Relaxed structures: AgIn2 with Au on 2 of 8 Ag sites and Al on 2 of 16 In sites

The cell and atoms relaxed within their starting symmetry. The learned potential PET-MAD chose the sites of any additives.

The crystal (Ag6Al2Au2In14), relaxed in r2SCAN:
{"group": "C2/m", "cell": {"a": 14.793, "b": 9.606, "c": 9.684, "beta": 130.58}, "sites": [["Ag", "4g", 0, 0.261, 0], ["Ag", "8j", 0.2486, 0.2471, 0.2573], ["Al", "4i", 0.1216, 0.5, 0.5459], ["Au", "4h", 0, 0.2798, 0.5], ["In", "4i", 0.1225, 0, 0.7102], ["In", "4i", 0.1287, 0, 0.0367], ["In", "4i", 0.1305, 0.5, 0.2592], ["In", "8j", 0.1154, 0.157, 0.3682], ["In", "8j", 0.1309, 0.3461, 0.8832]]}
